Relaxed surfaces of FeCo (Pm-3m)

Miller indices refer to the conventional cell with roughly a = 2.8 Å. A slab's termination, or an adsorbate's site, needn't be the most stable one. Unless it was free, the lattice is the bulk crystal's, which may come from another functional.

A (210) slab (18 Co and 18 Fe atoms, net moment 86.4 μB), relaxed in r2SCAN:
36
Lattice="2.838 0 0 0 12.6921 0 0 0 25.5629" pbc="T T F"
Co 1.419 12.055 7.223
Fe 0 1.228 7.755
Fe 0 7.638 7.79
Co 1.419 3.116 8.433
Co 1.419 9.485 8.391
Fe 0 5.049 8.904
Fe 0 11.402 8.966
Co 1.419 6.954 9.593
Co 1.419 0.622 9.658
Fe 0 2.54 10.242
Fe 0 8.89 10.231
Co 1.419 4.45 10.864
Co 1.419 10.791 10.905
Fe 0 6.342 11.5
Fe 0 12.688 11.532
Co 1.419 8.246 12.133
Co 1.419 1.905 12.166
Fe 0 3.808 12.781
Fe 0 10.154 12.781
Co 1.419 5.71 13.397
Co 1.419 12.061 13.429
Fe 0 7.619 14.031
Fe 0 1.274 14.063
Co 1.419 3.165 14.698
Co 1.419 9.516 14.658
Fe 0 5.075 15.321
Fe 0 11.418 15.331
Co 1.419 6.993 15.905
Co 1.419 0.661 15.97
Fe 0 8.905 16.597
Fe 0 2.566 16.659
Co 1.419 4.5 17.13
Co 1.419 10.823 17.172
Fe 0 6.388 17.808
Fe 0 12.67 17.773
Co 1.419 8.252 18.34
